Relaxed crystal structures

Rb3KAs2O5 (Cm), relaxed in r2SCAN:
{"group": "Cm", "cell": {"a": 9.632, "b": 6.476, "c": 7.506, "beta": 100.21}, "sites": [["Rb", "2a", 0, 0, 0], ["Rb", "2a", 0.0214, 0, 0.5192], ["Rb", "2a", 0.3355, 0, 0.3403], ["K", "2a", 0.668, 0, 0.6444], ["As", "2a", 0.3731, 0, 0.8412], ["As", "2a", 0.6637, 0, 0.1877], ["O", "2a", 0.5643, 0, 0.9533], ["O", "4b", 0.0941, 0.2911, 0.2859], ["O", "4b", 0.3794, 0.2097, 0.6999]]}

Rb2O (Pnma), relaxed in r2SCAN:
{"group": "Pnma", "cell": {"a": 7.138, "b": 4.618, "c": 8.655}, "sites": [["O", "4c", 0.2417, 0.25, 0.0946], ["Rb", "4c", 0.1378, 0.25, 0.413], ["Rb", "4c", 0.0088, 0.25, 0.8422]]}

Rb2O (P-62m), relaxed in r2SCAN:
{"group": "P-62m", "cell": {"a": 7.345, "c": 4.52}, "sites": [["O", "1b", 0, 0, 0.5], ["O", "2c", "1/3", "2/3", 0], ["Rb", "3f", 0.2665, 0, 0], ["Rb", "3g", 0.6009, 0, 0.5]]}

Rb2O (P-6), relaxed in r2SCAN:
{"group": "P-6", "cell": {"a": 12.809, "c": 4.542}, "sites": [["Rb", "3j", 0.0694, 0.5295, 0], ["Rb", "3j", 0.0896, 0.8306, 0], ["Rb", "3j", 0.4045, 0.1681, 0], ["Rb", "3k", 0.176, 0.0578, 0.5], ["Rb", "3k", 0.2422, 0.7568, 0.5], ["Rb", "3k", 0.5495, 0.3912, 0.5], ["O", "1a", 0, 0, 0], ["O", "1c", "1/3", "2/3", 0], ["O", "1e", "2/3", "1/3", 0], ["O", "3k", 0.3092, 0.3072, 0.5], ["O", "3k", 0.3628, 0.0038, 0.5]]}
